Relaxed structures from a DFT study of these cases:
- the reaction Cu(NMe3)* + NMe3(g) → Cu(NMe3)2* at a top Cu atom (originally bonded to 4 Cl) on CuCl2(001)
- the reaction Cu(NMe3)2* + 2 Cl* → Cu vacancy + CuCl2(NMe3)2(g) at a top Cu atom (originally bonded to 4 Cl) on CuCl2(001)
- the reaction Cu* + 2 Cl* → Cu vacancy + CuCl2(g) at a top Cu atom (originally bonded to 4 Cl) on CuCl2(001)
- the reaction Cu* + 2 Cl* + 2 NMe3(g) → Cu vacancy + CuCl2(NMe3)2(g) at a top Cu atom (originally bonded to 4 Cl) on CuCl2(001)
- the etch reaction CuCl2(s) + 2 NMe3(g) → CuCl2(NMe3)2(g) of bulk CuCl2 (C2/m)
- a top Cu atom (originally bonded to 4 Cl) carrying 1 NMe3 on CuCl2(001)
- a top Cu atom (originally bonded to 4 Cl) carrying 2 NMe3 on CuCl2(001)

They can include metastable forms and reference structures, such as a clean host or a free molecule. Learned potentials proposed many of the starting structures, and made any amorphous part.

A slab (C6Cl60Cu30H18N2, net moment 30 μB), relaxed in r2SCAN+rVV10 with the first 30 atoms held:
116
Lattice="13.0369 0 0 -2.5868 12.7777 0 0 0 27.5" pbc="T T F"
Cl 9.778 0.508 6
Cl 6.129 1.36 6
Cl 2.48 2.212 6.001
Cl 11.868 3.064 6
Cl 8.219 3.916 6
Cl 4.57 4.767 6.001
Cl 0.921 5.619 6
Cl 10.309 6.471 6
Cl 6.66 7.323 6.001
Cl 3.011 8.175 6
Cl -0.638 9.027 6
Cl 8.75 9.879 6
Cl 5.101 10.73 6
Cl 1.452 11.582 6
Cl -2.197 12.434 6.001
Cu 4.473 0.582 7.36
Cu 0.824 1.434 7.36
Cu 10.212 2.286 7.36
Cu 6.563 3.138 7.36
Cu 2.914 3.989 7.36
Cu -0.735 4.841 7.36
Cu 8.653 5.693 7.36
Cu 5.004 6.545 7.36
Cu 1.355 7.397 7.36
Cu 10.743 8.249 7.36
Cu 7.094 9.1 7.36
Cu 3.445 9.952 7.36
Cu -0.204 10.804 7.36
Cu 9.184 11.656 7.36
Cu 5.535 12.508 7.36
Cl 12.196 0.667 8.709
Cl 8.554 1.504 8.722
Cl 4.908 2.354 8.722
Cl 1.257 3.212 8.718
Cl 10.643 4.064 8.716
Cl 6.997 4.912 8.718
Cl 3.347 5.765 8.718
Cl -0.3 6.619 8.72
Cl 9.085 7.475 8.715
Cl 5.444 8.318 8.722
Cl 1.792 9.172 8.722
Cl -1.856 10.025 8.714
Cl 7.528 10.883 8.718
Cl 3.883 11.726 8.725
Cl 0.232 12.58 8.721
Cl 9.773 11.369 11.559
Cl 1.266 1.139 11.666
Cl 10.525 1.988 11.709
Cl -0.408 4.538 11.72
Cl 8.976 5.417 11.723
Cl 11.104 7.943 11.742
Cl 4.895 0.244 11.793
Cl 6.947 2.8 11.8
Cl 3.329 3.664 11.766
Cl 1.734 7.067 11.799
Cl 7.466 8.854 11.827
Cl 0.201 10.48 11.767
Cl 5.944 12.091 11.803
Cl 5.411 6.117 11.882
Cl 3.816 9.61 11.852
Cu 7.903 10.775 12.652
Cu 12.638 0.335 12.981
Cu 1.61 2.91 13.03
Cu 7.187 4.767 13.007
Cu 9.286 7.285 12.995
Cu 8.893 1.219 13.093
Cu 5.244 2.096 13.113
Cu 10.95 3.78 13.068
Cu 0.011 6.321 13.084
Cu -1.506 9.721 13.09
Cu 4.127 11.46 13.072
Cu 0.593 12.272 13.107
Cu 3.779 5.431 13.2
Cu 2.15 8.837 13.161
Cl 8.325 12.281 14.263
Cl -0.041 2.079 14.379
Cl 1.997 4.647 14.419
Cl 9.861 8.983 14.437
Cl 7.304 0.354 14.497
Cl 3.616 1.265 14.477
Cl 9.373 2.942 14.477
Cl 5.706 3.812 14.535
Cl 11.447 5.504 14.464
Cl 7.866 6.349 14.499
Cl 0.442 8.094 14.481
Cl 2.547 10.649 14.528
Cl -1.082 11.516 14.45
H 6.796 8.783 14.619
Cl 3.999 7.201 14.706
H 5.171 9.467 14.694
C 6.142 9.444 15.181
H 6.561 10.457 15.213
H 2.034 6.443 16.39
H 3.463 4.489 16.606
N 6.002 8.944 16.56
Cu 5.101 7.074 16.737
H 8.022 8.38 16.705
H 4.057 9.727 16.802
C 7.321 9.034 17.217
H 7.677 10.069 17.167
C 5.034 9.792 17.283
H 5.358 10.84 17.262
C 2.252 6.734 17.411
H 2.256 7.823 17.473
C 3.589 4.737 17.656
Cl 6.68 6.015 17.805
N 3.567 6.204 17.821
H 4.547 4.357 18.005
H 1.474 6.342 18.075
H 2.771 4.289 18.232
H 7.24 8.712 18.252
H 4.967 9.466 18.321
C 3.78 6.535 19.245
H 3.747 7.617 19.376
H 4.748 6.159 19.564
H 2.982 6.086 19.847

A slab (C6Cl60Cu30H18N2, net moment 30 μB), relaxed in r2SCAN+rVV10 with the first 30 atoms held:
116
Lattice="13.0369 0 0 -2.5868 12.7777 0 0 0 27.5" pbc="T T F"
Cl 9.778 0.508 6
Cl 6.129 1.36 6
Cl 2.48 2.212 6.001
Cl 11.868 3.064 6
Cl 8.219 3.916 6
Cl 4.57 4.767 6.001
Cl 0.921 5.619 6
Cl 10.309 6.471 6
Cl 6.66 7.323 6.001
Cl 3.011 8.175 6
Cl -0.638 9.027 6
Cl 8.75 9.879 6
Cl 5.101 10.73 6
Cl 1.452 11.582 6
Cl -2.197 12.434 6.001
Cu 4.473 0.582 7.36
Cu 0.824 1.434 7.36
Cu 10.212 2.286 7.36
Cu 6.563 3.138 7.36
Cu 2.914 3.989 7.36
Cu -0.735 4.841 7.36
Cu 8.653 5.693 7.36
Cu 5.004 6.545 7.36
Cu 1.355 7.397 7.36
Cu 10.743 8.249 7.36
Cu 7.094 9.1 7.36
Cu 3.445 9.952 7.36
Cu -0.204 10.804 7.36
Cu 9.184 11.656 7.36
Cu 5.535 12.508 7.36
Cl 12.197 0.666 8.71
Cl 8.555 1.504 8.721
Cl 4.906 2.357 8.719
Cl 1.257 3.212 8.719
Cl 10.644 4.063 8.716
Cl 6.997 4.912 8.717
Cl 3.347 5.766 8.718
Cl -0.301 6.619 8.72
Cl 9.084 7.476 8.716
Cl 5.445 8.317 8.724
Cl 1.792 9.173 8.721
Cl -1.858 10.027 8.714
Cl 7.53 10.879 8.722
Cl 3.882 11.728 8.724
Cl 0.229 12.582 8.719
Cl 9.725 11.372 11.593
Cl 4.862 0.265 11.745
Cl 1.235 1.152 11.683
Cl 10.55 1.969 11.718
Cl -0.385 4.531 11.718
Cl 9.011 5.391 11.7
Cl 11.108 7.934 11.727
Cl 0.175 10.488 11.727
Cl 6.949 2.788 11.766
Cl 3.327 3.687 11.781
Cl 1.761 7.06 11.796
Cl 3.823 9.613 11.832
Cl 5.948 12.097 11.795
Cl 5.433 6.11 11.88
Cl 7.419 8.823 11.958
Cu 7.908 10.735 12.746
Cu 12.616 0.335 13.019
Cu 7.217 4.736 12.981
Cu 9.325 7.24 13.004
Cu 4.111 11.48 13.028
Cu 8.893 1.215 13.077
Cu 5.234 2.096 13.077
Cu 1.616 2.921 13.05
Cu 10.967 3.775 13.064
Cu 0.041 6.308 13.084
Cu 2.144 8.856 13.124
Cu -1.5 9.713 13.07
Cu 0.576 12.278 13.076
Cu 3.823 5.456 13.236
Cl 8.302 12.259 14.328
Cl 3.602 1.275 14.448
Cl -0.035 2.087 14.406
Cl 2.023 4.679 14.427
Cl 2.466 10.712 14.438
Cl -1.095 11.516 14.428
Cl 7.273 0.375 14.461
Cl 9.386 2.928 14.466
Cl 5.72 3.792 14.511
Cl 11.474 5.495 14.465
Cl 7.914 6.271 14.487
Cl 0.484 8.08 14.477
Cl 9.925 8.93 14.45
Cl 4.173 7.236 14.751
H 7.074 8.792 15.213
H 4.932 9.732 15.302
C 7.229 9.012 16.269
H 2.121 6.402 16.377
C 5.026 9.936 16.366
H 7.657 10.016 16.375
H 3.58 4.429 16.507
H 5.422 10.949 16.506
H 7.905 8.271 16.69
H 4.038 9.872 16.822
Cu 5.085 7.069 16.892
N 5.933 8.946 16.965
C 2.278 6.58 17.435
C 3.672 4.602 17.576
H 2.241 7.655 17.62
H 4.636 4.233 17.919
Cl 6.736 6.029 17.887
N 3.592 6.05 17.85
H 1.482 6.091 18.008
H 2.859 4.082 18.096
C 6.128 9.273 18.392
H 6.559 10.277 18.482
H 6.792 8.54 18.842
H 5.165 9.259 18.904
C 3.754 6.276 19.301
H 3.686 7.343 19.514
H 4.724 5.903 19.618
H 2.955 5.757 19.843

A slab (C6Cl60Cu30H18N2, net moment 6 μB), relaxed in r2SCAN+rVV10 with the first 30 atoms held:
116
Lattice="13.0369 0 0 -2.5868 12.7777 0 0 0 27.5" pbc="T T F"
Cl 9.778 0.508 6
Cl 6.129 1.36 6
Cl 2.48 2.212 6.001
Cl 11.868 3.064 6
Cl 8.219 3.916 6
Cl 4.57 4.767 6.001
Cl 0.921 5.619 6
Cl 10.309 6.471 6
Cl 6.66 7.323 6.001
Cl 3.011 8.175 6
Cl -0.638 9.027 6
Cl 8.75 9.879 6
Cl 5.101 10.73 6
Cl 1.452 11.582 6
Cl -2.197 12.434 6.001
Cu 4.473 0.582 7.36
Cu 0.824 1.434 7.36
Cu 10.212 2.286 7.36
Cu 6.563 3.138 7.36
Cu 2.914 3.989 7.36
Cu -0.735 4.841 7.36
Cu 8.653 5.693 7.36
Cu 5.004 6.545 7.36
Cu 1.355 7.397 7.36
Cu 10.743 8.249 7.36
Cu 7.094 9.1 7.36
Cu 3.445 9.952 7.36
Cu -0.204 10.804 7.36
Cu 9.184 11.656 7.36
Cu 5.535 12.508 7.36
Cl 12.201 0.664 8.71
Cl 8.556 1.506 8.72
Cl 4.903 2.354 8.718
Cl 1.259 3.211 8.718
Cl 10.648 4.061 8.717
Cl 6.999 4.917 8.717
Cl 3.351 5.758 8.72
Cl -0.299 6.619 8.719
Cl 9.084 7.473 8.715
Cl 5.449 8.32 8.724
Cl 1.791 9.167 8.721
Cl -1.857 10.025 8.711
Cl 7.532 10.876 8.723
Cl 3.886 11.73 8.72
Cl 0.231 12.58 8.719
Cl 9.794 11.336 11.574
Cl 4.932 0.209 11.718
Cl 1.324 1.104 11.689
Cl 10.648 1.891 11.694
Cl 7.007 2.74 11.736
Cl -0.29 4.455 11.7
Cl 9.079 5.322 11.683
Cl 11.168 7.867 11.696
Cl 0.24 10.43 11.693
Cl 3.412 3.654 11.791
Cl 1.849 6.985 11.768
Cl 3.895 9.563 11.768
Cl 6.023 12.051 11.762
Cl 5.496 6.109 11.937
Cl 7.493 8.737 11.977
Cu 8.046 10.618 12.783
Cu 12.691 0.28 13.013
Cu 8.983 1.145 13.047
Cu 11.072 3.685 13.049
Cu 7.301 4.652 12.981
Cu 0.121 6.233 13.043
Cu 9.41 7.151 12.997
Cu -1.41 9.64 13.047
Cu 4.185 11.423 12.976
Cu 0.644 12.214 13.046
Cu 5.318 2.03 13.068
Cu 1.738 2.855 13.079
Cu 2.253 8.78 13.092
Cu 3.889 5.428 13.266
Cl 8.402 12.186 14.33
Cl 7.335 0.328 14.414
Cl 3.684 1.196 14.434
Cl 0.061 2.022 14.409
Cl 9.477 2.851 14.439
Cl 11.576 5.417 14.439
Cl 0.53 8.028 14.406
Cl 10.01 8.852 14.432
Cl 2.564 10.636 14.397
Cl -0.998 11.426 14.416
Cl 5.792 3.731 14.494
Cl 2.16 4.585 14.478
Cl 8.032 6.159 14.498
Cl 4.138 7.3 14.746
H 5.4 9.831 15.078
H 7.272 8.463 15.386
C 5.485 10.181 16.107
H 6.154 11.048 16.142
H 1.92 6.349 16.356
C 7.361 8.743 16.433
H 2.179 8.738 16.484
H 8.029 9.607 16.522
H 4.5 10.479 16.462
N 6.026 9.094 16.94
Cu 4.728 7.504 16.983
H 7.758 7.9 16.995
C 2.115 6.217 17.415
H 2.679 5.298 17.57
C 2.215 8.62 17.564
N 2.902 7.36 17.907
H 1.16 6.161 17.951
H 1.187 8.612 17.95
H 2.749 9.46 18.009
Cl 5.886 6.183 18.259
C 6.141 9.565 18.335
H 6.799 10.441 18.375
H 5.157 9.851 18.709
H 6.547 8.765 18.949
C 3.043 7.26 19.371
H 3.526 6.321 19.624
H 3.659 8.078 19.74
H 2.051 7.313 19.836

A slab (C6Cl60Cu30H18N2, net moment 30 μB), relaxed in r2SCAN+rVV10 with the first 30 atoms held:
116
Lattice="13.0369 0 0 -2.5868 12.7777 0 0 0 27.5" pbc="T T F"
Cl 9.778 0.508 6
Cl 6.129 1.36 6
Cl 2.48 2.212 6.001
Cl 11.868 3.064 6
Cl 8.219 3.916 6
Cl 4.57 4.767 6.001
Cl 0.921 5.619 6
Cl 10.309 6.471 6
Cl 6.66 7.323 6.001
Cl 3.011 8.175 6
Cl -0.638 9.027 6
Cl 8.75 9.879 6
Cl 5.101 10.73 6
Cl 1.452 11.582 6
Cl -2.197 12.434 6.001
Cu 4.473 0.582 7.36
Cu 0.824 1.434 7.36
Cu 10.212 2.286 7.36
Cu 6.563 3.138 7.36
Cu 2.914 3.989 7.36
Cu -0.735 4.841 7.36
Cu 8.653 5.693 7.36
Cu 5.004 6.545 7.36
Cu 1.355 7.397 7.36
Cu 10.743 8.249 7.36
Cu 7.094 9.1 7.36
Cu 3.445 9.952 7.36
Cu -0.204 10.804 7.36
Cu 9.184 11.656 7.36
Cu 5.535 12.508 7.36
Cl 12.195 0.669 8.708
Cl 8.554 1.504 8.722
Cl 4.908 2.354 8.722
Cl 1.256 3.213 8.718
Cl 10.642 4.065 8.716
Cl 6.997 4.912 8.718
Cl 3.347 5.765 8.718
Cl -0.301 6.619 8.719
Cl 9.084 7.475 8.715
Cl 5.444 8.318 8.722
Cl 1.792 9.173 8.722
Cl -1.856 10.026 8.713
Cl 7.527 10.883 8.718
Cl 3.883 11.726 8.725
Cl 0.232 12.58 8.721
Cl 9.763 11.382 11.556
Cl 1.263 1.145 11.668
Cl 10.527 1.986 11.714
Cl -0.409 4.539 11.721
Cl 8.975 5.415 11.729
Cl 11.1 7.946 11.737
Cl 4.894 0.246 11.792
Cl 6.944 2.803 11.805
Cl 3.327 3.666 11.767
Cl 1.735 7.068 11.796
Cl 7.465 8.854 11.828
Cl 0.195 10.487 11.765
Cl 5.945 12.094 11.807
Cl 5.412 6.117 11.884
Cl 3.813 9.616 11.851
Cu 7.923 10.756 12.681
Cu 12.632 0.346 12.981
Cu 1.609 2.913 13.034
Cu 7.185 4.768 13.011
Cu 9.288 7.285 12.998
Cu 8.889 1.217 13.095
Cu 5.241 2.095 13.118
Cu 10.949 3.782 13.07
Cu 0.011 6.322 13.082
Cu -1.511 9.722 13.086
Cu 4.127 11.467 13.07
Cu 0.593 12.277 13.106
Cu 3.777 5.432 13.201
Cu 2.149 8.837 13.158
Cl 8.33 12.281 14.273
Cl -0.043 2.085 14.384
Cl 1.998 4.651 14.424
Cl 9.851 8.993 14.435
Cl -1.082 11.515 14.445
Cl 7.299 0.357 14.503
Cl 3.611 1.266 14.481
Cl 9.374 2.941 14.479
Cl 5.702 3.816 14.537
Cl 11.447 5.507 14.465
Cl 7.865 6.349 14.501
Cl 0.436 8.1 14.475
Cl 2.545 10.65 14.522
H 6.757 8.767 14.601
Cl 3.994 7.211 14.699
H 5.152 9.493 14.699
C 6.129 9.448 15.17
H 6.574 10.45 15.19
H 2.005 6.47 16.371
H 3.43 4.522 16.641
N 5.999 8.958 16.554
Cu 5.073 7.104 16.744
H 8.012 8.362 16.68
H 4.07 9.776 16.816
H 7.701 10.06 17.131
C 7.328 9.032 17.195
H 5.396 10.871 17.249
C 5.055 9.829 17.283
C 2.215 6.788 17.385
H 2.226 7.878 17.417
C 3.539 4.79 17.688
Cl 6.634 6.038 17.833
N 3.523 6.261 17.823
H 4.488 4.412 18.062
H 1.428 6.419 18.053
H 7.253 8.72 18.233
H 2.707 4.36 18.258
H 4.998 9.511 18.325
C 3.721 6.622 19.241
H 3.687 7.706 19.348
H 4.685 6.251 19.578
H 2.917 6.186 19.845

A molecule (C6Cl2CuH18N2, net moment 1 μB), relaxed in r2SCAN+rVV10:
29
C6Cl2CuH18N2
Cu -0.07 -0.225 -0.557
Cl 0.823 1.15 -2.04
Cl -1.138 -2.158 -0.455
N -1.741 0.947 -0.179
C -2.602 0.89 -1.374
C -1.348 2.343 0.082
C -2.482 0.436 0.989
H -2.043 1.268 -2.227
H -3.501 1.5 -1.218
H -2.885 -0.145 -1.553
H -2.24 2.948 0.284
H -0.815 2.735 -0.78
H -0.692 2.379 0.952
H -3.356 1.07 1.18
H -1.834 0.454 1.865
H -2.793 -0.587 0.799
N 1.738 -0.958 0.151
C 2.664 0.147 0.456
C 2.316 -1.809 -0.905
C 1.532 -1.757 1.373
H 2.836 0.732 -0.442
H 3.61 -0.256 0.836
H 2.222 0.79 1.218
H 1.621 -2.618 -1.123
H 2.465 -1.206 -1.798
H 3.275 -2.223 -0.57
H 2.496 -2.128 1.74
H 0.867 -2.587 1.153
H 1.077 -1.132 2.142
